Relaxed structures from a DFT study of these cases:
- an O vacancy near the interface of amorphous HfO2 on amorphous InGa3Zn2O8
- an O vacancy with added H near the interface of amorphous HfO2 on amorphous InGa3Zn2O8

They can include metastable forms and reference structures, such as a clean host or a free molecule. Learned potentials proposed many of the starting structures, and made any amorphous part.

A periodic cell (Ga30HHf40In10O159Zn20, charge +3), relaxed in r2SCAN:
260
Lattice="11 0 0 0 11 0 0 0 25.96" pbc="T T T"
Ga 0.921 4.79 0.226
O 0.676 1.28 0.384
Ga 1.868 9.305 0.563
O 4.575 5.683 0.696
O 4.335 10.957 0.651
O 0.669 7.931 0.755
O 10.313 5.781 0.943
O 3.529 8.426 0.896
Zn 4.802 1.858 1.016
In 9.758 2.422 1.106
O 7.719 9.921 1.312
Zn 7.311 0.82 1.729
O 1.884 5.467 1.701
O 7.231 5.852 1.699
Zn 7.13 7.944 1.805
In 9.805 9.807 1.85
O 1.043 10.307 1.93
Ga 1.426 1.268 2.137
O 6.255 2.605 2.143
Zn 5.762 4.558 2.095
Ga 4.543 9.758 2.104
O 3.184 1.996 2.183
Ga 0.543 6.742 2.274
O 9.108 7.766 2.332
O 0.611 3.015 2.369
O 9.343 0.844 2.475
In 3.497 6.757 2.461
O 8.909 3.696 2.567
Ga 8.927 5.578 2.554
Zn 2.689 3.81 2.72
O 5.268 8.061 2.855
O 5.797 0.045 2.994
O 1.731 7.845 3.152
O 4.282 4.913 3.379
O 3.361 10.149 3.469
O 10.618 5.77 3.562
Zn 4.07 0.987 3.723
Zn 7.566 2.846 3.653
Ga 1.52 9.652 3.733
Ga 0.203 4.047 3.881
O 10.303 9.648 4.013
O 1.18 0.751 4.05
O 8.188 6.052 4.298
In 10.085 0.801 4.51
In 9.068 7.952 4.501
Ga 6.759 10.664 4.501
O 1.936 4.242 4.571
Ga 5.457 7.899 4.716
O 7.111 8.897 4.703
O 8.018 1.01 4.945
O 3.482 6.913 4.881
O 10.267 2.963 5.038
O 6.627 3.562 5.131
Ga 3.487 5.066 5.164
O 3.699 1.991 5.258
Ga 7.21 5.209 5.564
O 1.612 9.341 5.592
O 5.895 6.461 5.734
O 5.873 0.273 5.999
In 1.888 1.335 5.991
Ga 2.754 8.05 6.11
Zn 5.066 2.919 6.173
O 4.561 8.735 6.343
O 9.703 7.941 6.487
O 10.803 0.373 6.561
Zn 10.99 9.364 6.655
Ga 7.445 1.181 6.775
Ga 10.409 3.433 6.804
O 4.078 4.551 6.854
Ga 4.704 10.433 7.111
O 1.035 2.714 7.319
O 7.878 5.242 7.316
O 10.475 5.183 7.301
O 3.001 0.1 7.386
Zn 5.63 7.281 7.414
O 6.278 2.36 7.619
O 9.054 2.362 7.588
Ga 9.073 6.653 7.638
O 1.989 7.485 7.69
O 8.277 10.821 7.812
Ga 9.913 0.666 8.217
Zn 0.9 5.932 8.2
O 7.351 7.703 8.289
In 7.647 3.652 8.711
O 0.322 9.905 8.678
O 5.707 10.452 8.651
Ga 4.218 4.735 8.763
O 4.509 6.717 8.894
Ga 7.391 9.495 8.863
Ga 2.137 10.433 8.87
Zn 1.771 2.725 9.011
Zn 5.426 1.581 9.218
O 3.747 2.969 9.22
O 10.124 6.945 9.244
Ga 2.794 7.47 9.42
O 3.381 9.25 9.547
O 2.315 5.561 9.574
O 5.98 4.684 9.652
O 1.905 0.857 9.981
Ga 10.646 8.722 9.987
O 9.906 1.122 10.063
O 8.886 9.43 10.143
O 7.126 2.11 10.151
In 6.303 6.72 10.186
O 8.786 4.236 10.487
O 6.359 8.91 10.532
O 1.267 7.89 10.607
Ga 4.784 9.962 10.634
O 1.115 3.282 10.747
Ga 9.478 5.942 10.727
O 4.766 0.778 10.828
Ga 8.308 1.033 11.032
Zn 0.476 0.404 11.139
In 3.26 2.112 11.235
Ga 1.769 5.006 11.32
O 8.107 6.965 11.279
Zn 7.118 3.502 11.648
Ga 7.894 8.904 11.688
In 10.289 3.128 11.815
O 10.877 5.372 11.768
O 3.335 4.11 11.863
O 5.096 6.658 11.899
O 10.974 9.618 11.883
O 7.691 10.797 12.246
O 4.343 9.396 12.338
O 8.418 2.243 12.538
Ga 1.026 8.103 12.504
Ga 4.725 5.041 12.553
O 10.926 1.262 12.786
O 1.963 6.38 12.816
O 2.683 1.101 12.951
O 5.969 3.83 13.116
Zn 5.573 8.142 13.113
O 7.454 8.437 13.41
Zn 3.322 10.37 13.527
Zn 10.302 10.448 13.489
O 0.565 3.653 13.56
O 10.542 7.512 13.569
O 9.021 5.239 13.909
Hf 0.122 5.597 13.949
O 2.018 8.735 14.045
Hf 7.424 0.762 14.097
Hf 1.366 1.923 14.192
Zn 8.659 7.234 14.205
O 4.151 5.312 14.332
Hf 3.132 7.023 14.596
O 8.971 10.756 14.832
O 5.706 1.789 14.89
O 4.931 7.913 14.948
O 0.562 0.068 15.089
O 2.994 2.751 15.226
Hf 4.924 3.655 15.166
O 6.295 10.399 15.233
O 8.506 2.184 15.285
O 1.653 5.828 15.316
Hf 8.442 4.146 15.458
O 3.202 10.66 15.458
O 6.619 4.732 15.892
O 0.51 2.415 16.095
O 10.418 5.376 16.062
Hf 1.548 9.571 16.128
Hf 9.987 1.003 16.195
O 8.042 7.522 16.16
Hf 4.859 0.451 16.292
Hf 6.298 8.631 16.308
O 2.71 7.716 16.568
O 0.001 8.118 16.612
H 9.756 5.291 16.82
O 4.49 3.615 17.13
Hf 0.975 6.417 17.126
Hf 2.277 2.874 17.18
O 8.681 4.418 17.434
O 4.94 9.71 17.547
O 10.201 10.425 17.48
O 5.531 7.18 17.617
O 6.185 1.162 17.671
Hf 9.206 8.458 17.715
O 3.581 1.411 17.784
Hf 6.931 5.695 17.824
O 7.538 9.583 17.857
O 2.19 9.956 17.926
O 9.551 1.869 17.976
O 1.993 4.697 17.951
Hf 3.725 8.088 18.403
O 1.189 1.771 18.628
O 8.298 6.841 18.72
Hf 5.316 2.694 18.823
O 10.807 5.663 18.762
Hf 10.2 3.596 18.93
O 1.718 7.448 18.947
O 6.128 4.598 19.19
Hf 10.22 0.402 19.28
Hf 6.624 10.939 19.298
Hf 2.753 0.386 19.376
O 10.215 8.361 19.484
O 3.844 6.327 19.596
O 7.041 2.003 19.867
Hf 1.827 5.565 19.94
O 4.748 0.871 19.973
O 3.47 9.358 20.039
O 8.864 4.419 20.07
O 8.529 10.725 20.116
O 0.876 10.704 20.205
O 0.754 3.878 20.344
O 4.232 3.366 20.409
Hf 9.522 6.393 20.407
O 9.956 2.051 20.503
Hf 0.969 8.701 20.558
O 6.278 9.706 20.942
O 2.456 1.549 21.15
Hf 4.75 5.253 21.17
O 0.461 6.698 21.219
Hf 7.739 3.169 21.343
O 8.194 7.602 21.32
Hf 0.658 2.242 21.59
O 2.706 5.514 21.743
O 6.681 4.835 21.841
Hf 8.223 9.539 21.841
Hf 4.479 8.989 21.879
O 10.396 9.389 21.926
Hf 4.286 1.963 22.049
O 5.367 7.109 21.95
O 2.369 8.351 22.083
O 9.165 5.492 22.331
O 6.307 2.107 22.51
O 4.305 10.909 22.511
O 4.311 3.935 22.892
Hf 7.301 6.571 22.901
O 8.775 2.731 23.009
O 0.558 3.438 23.147
Hf 1.708 6.691 23.107
O 0.507 0.88 23.232
O 7.296 8.605 23.472
O 8.784 10.662 23.491
Hf 10.778 10.086 23.777
Hf 9.694 4.354 23.925
O 0.399 8.128 23.945
O 3.237 1.66 24.013
O 4.351 8.86 24.001
Hf 7.158 2.139 24.444
O 5.883 5.904 24.425
O 3.188 6.315 24.38
O 0.384 5.726 24.509
O 8.619 6.388 24.613
Hf 3.983 10.8 24.563
O 6.134 0.227 24.659
Hf 1.331 2.138 24.693
Hf 4.209 4.425 24.808
O 1.961 10.228 24.94
O 8.08 3.857 25.117
Hf 7.567 9.899 25.153
O 5.465 2.933 25.398
Hf 10.261 7.296 25.403
Hf 4.721 7.401 25.367
O 10.733 3.441 25.534
O 2.393 3.777 25.485
O 9.682 9.339 25.523
Zn 7.274 5.454 25.808
O 8.258 1.195 25.885
O 6.401 8.296 25.93

A periodic cell (Ga30HHf40In10O159Zn20, charge +3), relaxed in r2SCAN:
260
Lattice="11 0 0 0 11 0 0 0 25.96" pbc="T T T"
Ga 0.908 4.813 0.233
O 0.665 1.308 0.351
Ga 1.853 9.333 0.55
O 4.305 10.98 0.646
O 4.556 5.718 0.733
O 0.638 7.976 0.783
O 3.503 8.452 0.909
Zn 4.792 1.876 1.003
O 10.308 5.799 0.957
In 9.744 2.444 1.079
O 7.717 9.956 1.326
Zn 7.301 0.849 1.725
O 1.873 5.49 1.709
O 7.213 5.868 1.714
Zn 7.12 7.965 1.792
In 9.807 9.831 1.831
O 1.046 10.344 1.916
Ga 1.419 1.292 2.108
O 6.245 2.618 2.14
Zn 5.746 4.575 2.108
Ga 4.524 9.773 2.094
O 3.175 2.02 2.173
O 0.608 3.039 2.344
Ga 0.538 6.765 2.282
O 9.097 7.786 2.309
O 9.348 0.872 2.456
Ga 8.924 5.598 2.535
In 3.489 6.772 2.469
O 8.911 3.716 2.551
Zn 2.682 3.829 2.72
O 5.256 8.079 2.857
O 5.782 0.056 2.98
O 1.723 7.863 3.168
O 4.271 4.918 3.395
O 3.354 10.164 3.471
Zn 7.575 2.856 3.634
O 10.609 5.793 3.568
Zn 4.066 1.003 3.699
Ga 1.512 9.674 3.722
Ga 0.194 4.065 3.861
O 1.172 0.766 4.033
O 10.313 9.663 3.991
O 8.183 6.075 4.279
In 10.082 0.817 4.488
In 9.079 7.966 4.471
Ga 6.755 10.66 4.472
O 1.92 4.258 4.573
Ga 5.465 7.904 4.71
O 7.118 8.898 4.693
O 8.011 1.009 4.917
O 3.47 6.923 4.884
O 10.259 2.975 5.012
O 6.627 3.572 5.105
O 3.693 1.981 5.249
Ga 3.472 5.077 5.168
Ga 7.207 5.221 5.527
O 1.625 9.377 5.595
O 5.876 6.45 5.716
O 5.877 0.251 5.982
In 1.896 1.28 5.971
Zn 5.061 2.926 6.133
Ga 2.765 8.078 6.102
O 4.579 8.727 6.356
O 10.798 0.361 6.544
O 9.728 7.938 6.451
Ga 7.429 1.171 6.743
Zn 10.995 9.365 6.652
Ga 10.442 3.433 6.775
O 4.07 4.542 6.855
Ga 4.73 10.424 7.118
O 1.052 2.679 7.287
O 10.485 5.175 7.296
O 7.881 5.263 7.279
O 3.026 0.082 7.393
Zn 5.648 7.258 7.409
O 9.062 2.368 7.533
O 6.265 2.358 7.571
Ga 9.069 6.678 7.606
O 2.032 7.503 7.7
O 8.272 10.823 7.786
Zn 0.926 5.955 8.14
Ga 9.899 0.691 8.173
O 7.363 7.709 8.25
In 7.652 3.647 8.614
O 0.361 9.867 8.667
O 5.717 10.482 8.674
Ga 4.219 4.699 8.758
Ga 7.393 9.488 8.838
Zn 1.851 2.628 8.946
O 4.537 6.682 8.9
Ga 2.171 10.368 8.859
Zn 5.396 1.586 9.213
O 3.786 2.926 9.233
O 10.167 6.967 9.19
Ga 2.829 7.452 9.435
O 2.352 5.53 9.526
O 3.433 9.23 9.587
O 6.008 4.639 9.669
O 1.963 0.793 9.974
O 9.912 1.116 10.014
O 7.134 2.088 10.036
Ga 10.67 8.715 9.988
O 8.879 9.382 10.099
In 6.254 6.678 10.229
O 8.843 4.201 10.38
O 6.342 8.863 10.523
Ga 9.516 5.919 10.613
O 1.321 7.883 10.623
O 1.161 3.207 10.659
Ga 4.809 9.976 10.689
O 4.829 0.805 10.918
Ga 8.278 1.022 10.955
Zn 0.527 0.337 11.106
Ga 1.808 4.913 11.23
O 8.109 6.87 11.206
In 3.224 2.043 11.304
Zn 7.086 3.551 11.461
In 10.284 3.044 11.643
O 10.931 5.346 11.626
Ga 7.9 8.798 11.628
O 10.92 9.586 11.834
O 3.361 4.059 11.85
O 5.07 6.649 11.972
O 7.777 10.746 12.191
O 8.29 2.241 12.448
O 4.437 9.485 12.43
Ga 1.075 8.138 12.504
O 10.741 1.178 12.642
Ga 4.643 5.042 12.647
O 2.095 6.335 12.816
O 2.471 1.01 12.955
O 6.089 3.962 13.02
Zn 9.719 10.568 13.087
Zn 5.609 8.151 13.168
O 0.613 3.591 13.333
O 10.576 7.423 13.381
O 7.542 8.343 13.365
Zn 3.268 10.337 13.597
Hf 0.306 5.533 13.751
Hf 7.061 0.984 13.99
O 2.03 8.641 14.085
Hf 1.086 1.801 14.185
Zn 8.934 7.47 14.377
O 4.248 5.168 14.507
O 5.176 1.808 14.735
O 9.537 5.381 14.7
Hf 3.148 6.921 14.704
O 8.623 10.944 14.693
O 4.921 7.883 14.976
O 7.573 2.599 15.138
Hf 5.653 3.752 15.1
H 7.238 6.005 15.16
O 6.098 10.528 15.234
O 0.432 10.996 15.21
O 10.292 2.313 15.255
O 1.506 5.769 15.34
O 3.088 10.57 15.522
O 2.284 2.593 15.557
O 7.087 5.212 15.684
Hf 9.075 3.849 15.838
O 8.038 7.792 16.086
Hf 9.737 0.649 16.153
Hf 1.444 9.482 16.198
Hf 4.643 0.556 16.325
Hf 6.233 8.762 16.356
O 2.655 7.644 16.611
O 10.898 7.886 16.628
O 0.044 4.074 17.012
O 5.431 3.889 17.091
Hf 0.932 6.244 17.246
Hf 1.908 3.045 17.384
O 10.289 10.232 17.51
O 5.516 7.221 17.613
O 4.874 9.774 17.613
O 6.074 1.16 17.651
O 8.451 4.28 17.653
O 9.413 1.759 17.836
Hf 9.153 8.382 17.779
O 3.54 1.784 17.869
Hf 6.795 5.607 17.895
O 7.533 9.65 17.86
O 2.185 9.968 17.928
O 2.357 4.909 18.056
Hf 3.69 8.096 18.44
O 0.976 1.622 18.463
O 8.23 6.795 18.708
Hf 5.332 2.766 18.843
Hf 10.077 3.614 18.882
O 10.789 5.712 18.897
O 1.686 7.461 18.985
Hf 10.208 0.396 19.228
Hf 6.581 10.972 19.286
Hf 2.753 0.404 19.362
O 6.107 4.702 19.487
O 10.174 8.347 19.554
O 3.873 6.478 19.736
O 7.005 2.051 19.831
O 4.715 0.886 19.966
Hf 1.847 5.596 20.027
O 3.414 9.415 20.055
O 8.499 10.763 20.112
O 0.854 3.801 20.167
O 8.885 4.469 20.218
O 0.858 10.719 20.192
O 9.951 2.054 20.424
O 4.208 3.404 20.442
Hf 9.499 6.435 20.473
Hf 0.948 8.723 20.585
O 6.242 9.739 20.937
O 2.412 1.569 21.082
Hf 4.789 5.29 21.231
Hf 7.656 3.238 21.34
O 0.459 6.71 21.288
O 8.125 7.653 21.326
Hf 0.614 2.27 21.546
O 2.706 5.529 21.812
Hf 8.198 9.591 21.835
Hf 4.453 9.01 21.881
O 10.372 9.418 21.942
Hf 4.246 1.992 22.04
O 6.686 4.873 22.011
O 5.367 7.15 22.032
O 2.351 8.383 22.106
O 9.181 5.647 22.427
O 6.263 2.112 22.498
O 4.267 10.934 22.504
O 4.306 3.95 22.924
O 8.743 2.797 22.964
Hf 7.297 6.65 22.967
O 0.515 3.485 23.092
Hf 1.687 6.731 23.142
O 0.491 0.919 23.203
O 7.292 8.676 23.499
O 8.77 10.722 23.492
Hf 10.758 10.128 23.781
Hf 9.677 4.388 23.919
O 3.202 1.689 23.99
O 0.374 8.166 23.967
O 4.331 8.895 24.011
Hf 7.127 2.17 24.427
O 3.166 6.349 24.424
O 0.363 5.76 24.531
O 5.857 5.941 24.477
Hf 3.959 10.832 24.553
O 6.106 0.273 24.66
Hf 1.306 2.179 24.662
O 8.569 6.453 24.702
Hf 4.193 4.467 24.825
O 1.939 10.252 24.927
O 8.076 3.87 25.118
Hf 7.556 9.96 25.164
O 5.452 2.964 25.404
Hf 10.239 7.331 25.422
Hf 4.703 7.441 25.383
O 10.72 3.47 25.514
O 2.373 3.803 25.479
O 9.67 9.388 25.529
Zn 7.247 5.445 25.831
O 8.234 1.218 25.869
O 6.366 8.366 25.947

A periodic cell (Ga30HHf40In10O159Zn20, charge +3), relaxed in r2SCAN:
260
Lattice="11 0 0 0 11 0 0 0 25.96" pbc="T T T"
Ga 0.915 4.794 0.232
O 0.674 1.289 0.379
Ga 1.86 9.315 0.565
O 4.566 5.692 0.706
O 4.322 10.964 0.654
O 0.649 7.952 0.772
O 10.311 5.787 0.948
O 3.516 8.434 0.902
Zn 4.795 1.863 1.018
In 9.753 2.429 1.107
O 7.718 9.927 1.315
Zn 7.308 0.825 1.733
O 1.879 5.476 1.705
O 7.221 5.859 1.711
Zn 7.123 7.952 1.806
In 9.805 9.81 1.848
O 1.042 10.321 1.932
Ga 1.423 1.277 2.133
O 6.25 2.61 2.146
Zn 5.754 4.563 2.1
Ga 4.534 9.765 2.107
O 3.179 2.005 2.186
Ga 0.538 6.75 2.279
O 9.099 7.77 2.336
O 0.606 3.024 2.366
O 9.341 0.85 2.474
In 3.492 6.763 2.468
O 8.906 3.705 2.568
Ga 8.922 5.588 2.557
Zn 2.684 3.818 2.723
O 5.261 8.069 2.858
O 5.792 0.05 2.993
O 1.726 7.852 3.158
O 4.275 4.916 3.386
O 3.358 10.158 3.475
O 10.613 5.778 3.567
Zn 4.068 0.996 3.724
Zn 7.563 2.856 3.654
Ga 1.516 9.661 3.734
Ga 0.196 4.054 3.88
O 1.176 0.761 4.05
O 10.3 9.655 4.011
O 8.186 6.059 4.304
In 10.082 0.808 4.508
In 9.064 7.96 4.502
Ga 6.755 10.671 4.5
O 1.928 4.245 4.574
Ga 5.454 7.907 4.718
O 7.107 8.905 4.705
O 8.015 1.016 4.944
O 3.475 6.916 4.884
O 10.258 2.972 5.037
O 6.625 3.568 5.134
Ga 3.478 5.07 5.167
O 3.696 2.002 5.257
Ga 7.205 5.217 5.567
O 1.607 9.351 5.594
O 5.891 6.47 5.737
O 5.869 0.283 5.996
In 1.884 1.344 5.986
Ga 2.748 8.058 6.108
Zn 5.064 2.927 6.176
O 4.555 8.741 6.342
O 9.697 7.951 6.489
O 10.797 0.382 6.56
Zn 10.984 9.375 6.653
Ga 7.443 1.189 6.773
Ga 10.404 3.442 6.802
O 4.074 4.557 6.856
Ga 4.701 10.44 7.105
O 1.031 2.722 7.313
O 7.873 5.25 7.319
O 10.47 5.192 7.302
O 2.998 0.108 7.381
Zn 5.627 7.29 7.418
O 6.278 2.365 7.62
O 9.052 2.372 7.591
Ga 9.066 6.663 7.637
O 1.983 7.494 7.689
O 8.274 10.832 7.816
Ga 9.91 0.678 8.217
Zn 0.897 5.939 8.198
O 7.346 7.712 8.292
O 5.704 10.457 8.645
In 7.639 3.662 8.714
O 0.314 9.92 8.68
Ga 4.217 4.744 8.764
O 4.505 6.729 8.898
Ga 7.385 9.504 8.863
Ga 2.135 10.439 8.864
Zn 1.782 2.732 8.996
Zn 5.431 1.576 9.214
O 3.753 2.972 9.213
O 10.115 6.956 9.244
Ga 2.788 7.477 9.418
O 3.376 9.257 9.546
O 5.974 4.696 9.649
O 2.313 5.567 9.569
O 1.911 0.864 9.976
Ga 10.637 8.731 9.984
O 9.905 1.14 10.068
O 8.878 9.446 10.147
O 7.12 2.122 10.16
In 6.294 6.728 10.196
O 8.776 4.243 10.487
O 6.352 8.92 10.537
O 1.258 7.897 10.599
Ga 4.773 9.963 10.643
O 1.124 3.289 10.729
Ga 9.466 5.95 10.722
O 4.772 0.778 10.826
Ga 8.301 1.041 11.033
Zn 0.479 0.404 11.124
In 3.27 2.116 11.224
Ga 1.775 5.008 11.318
O 8.101 6.977 11.282
Zn 7.122 3.513 11.664
Ga 7.887 8.919 11.691
In 10.304 3.115 11.787
O 10.862 5.358 11.758
O 3.342 4.111 11.854
O 5.095 6.66 11.915
O 10.974 9.63 11.876
O 4.326 9.389 12.341
O 7.692 10.815 12.259
O 8.434 2.253 12.538
Ga 1.024 8.109 12.496
Ga 4.714 5.045 12.571
O 10.956 1.267 12.782
O 1.971 6.388 12.791
O 2.726 1.104 12.953
O 5.97 3.846 13.129
Zn 5.57 8.148 13.121
O 7.446 8.46 13.412
O 0.625 3.656 13.524
O 10.544 7.517 13.544
Zn 10.306 10.47 13.474
Zn 3.325 10.36 13.552
Hf 0.107 5.587 13.915
O 9.018 5.326 14.024
O 2.003 8.746 14.047
Hf 7.44 0.8 14.109
Hf 1.413 1.929 14.177
Zn 8.659 7.282 14.223
O 4.122 5.305 14.35
Hf 3.118 7.036 14.59
O 8.988 10.774 14.829
O 5.737 1.814 14.909
O 4.916 7.926 14.953
O 0.595 0.101 15.096
Hf 4.971 3.687 15.193
O 6.306 10.414 15.238
O 8.552 2.22 15.291
O 3.034 2.727 15.257
O 1.601 5.894 15.297
O 3.202 10.636 15.486
Hf 8.49 4.183 15.582
O 6.616 4.779 15.926
H 0.051 3.981 16.013
O 10.552 4.856 15.997
O 0.538 2.471 16.08
Hf 1.532 9.56 16.144
Hf 10.012 0.997 16.181
O 8.033 7.539 16.173
Hf 4.869 0.462 16.293
Hf 6.287 8.637 16.317
O 2.684 7.712 16.569
O 10.938 8.033 16.583
Hf 0.938 6.383 17.145
Hf 2.328 2.858 17.207
O 4.502 3.621 17.162
O 10.243 10.406 17.456
O 8.559 4.38 17.558
O 5.508 7.194 17.623
O 4.943 9.726 17.562
O 6.197 1.166 17.676
Hf 9.185 8.444 17.73
O 3.619 1.399 17.805
O 9.58 1.873 17.947
O 1.993 4.694 17.937
Hf 6.905 5.689 17.878
O 7.539 9.595 17.855
O 2.189 9.926 17.934
Hf 3.71 8.084 18.397
O 1.227 1.704 18.589
Hf 5.32 2.686 18.85
O 10.769 5.667 18.755
O 8.264 6.862 18.752
Hf 10.099 3.646 18.916
O 1.696 7.425 18.929
Hf 10.237 0.41 19.261
O 6.084 4.622 19.273
Hf 6.629 10.933 19.294
Hf 2.757 0.372 19.385
O 10.215 8.356 19.492
O 3.827 6.333 19.602
O 7.047 2.009 19.87
Hf 1.819 5.554 19.946
O 4.753 0.873 19.992
O 3.455 9.346 20.046
O 8.845 4.45 20.146
O 8.54 10.722 20.1
O 0.871 10.695 20.204
O 0.739 3.868 20.301
O 4.202 3.358 20.415
Hf 9.512 6.422 20.431
O 9.947 2.052 20.481
Hf 0.97 8.697 20.558
O 6.276 9.715 20.946
O 2.437 1.544 21.148
Hf 4.756 5.249 21.163
O 0.462 6.693 21.219
O 8.174 7.619 21.331
Hf 7.71 3.17 21.365
Hf 0.64 2.259 21.575
O 2.698 5.507 21.744
Hf 8.22 9.556 21.842
O 6.676 4.84 21.886
Hf 4.475 8.986 21.883
O 10.395 9.384 21.93
O 5.36 7.11 21.952
Hf 4.266 1.961 22.054
O 2.364 8.348 22.088
O 9.17 5.548 22.371
O 6.291 2.105 22.52
O 4.293 10.908 22.514
O 4.305 3.935 22.895
Hf 7.293 6.588 22.921
O 8.768 2.744 23.012
O 0.542 3.452 23.136
Hf 1.702 6.689 23.11
O 0.496 0.891 23.226
O 7.284 8.624 23.477
O 8.783 10.673 23.491
Hf 10.778 10.091 23.776
Hf 9.688 4.365 23.931
O 3.227 1.662 24.014
O 0.398 8.13 23.951
O 4.343 8.863 24.004
O 5.871 5.914 24.437
O 3.18 6.32 24.384
Hf 7.146 2.148 24.454
O 0.377 5.732 24.517
O 8.598 6.415 24.646
Hf 3.974 10.803 24.565
O 6.125 0.236 24.667
Hf 1.32 2.146 24.685
Hf 4.2 4.434 24.806
O 1.951 10.231 24.938
O 8.072 3.868 25.12
Hf 7.563 9.909 25.155
O 5.456 2.941 25.404
Hf 10.257 7.304 25.407
Hf 4.71 7.408 25.377
O 10.726 3.447 25.533
O 2.385 3.784 25.481
O 9.679 9.351 25.521
Zn 7.263 5.46 25.82
O 8.251 1.205 25.889
O 6.386 8.312 25.937
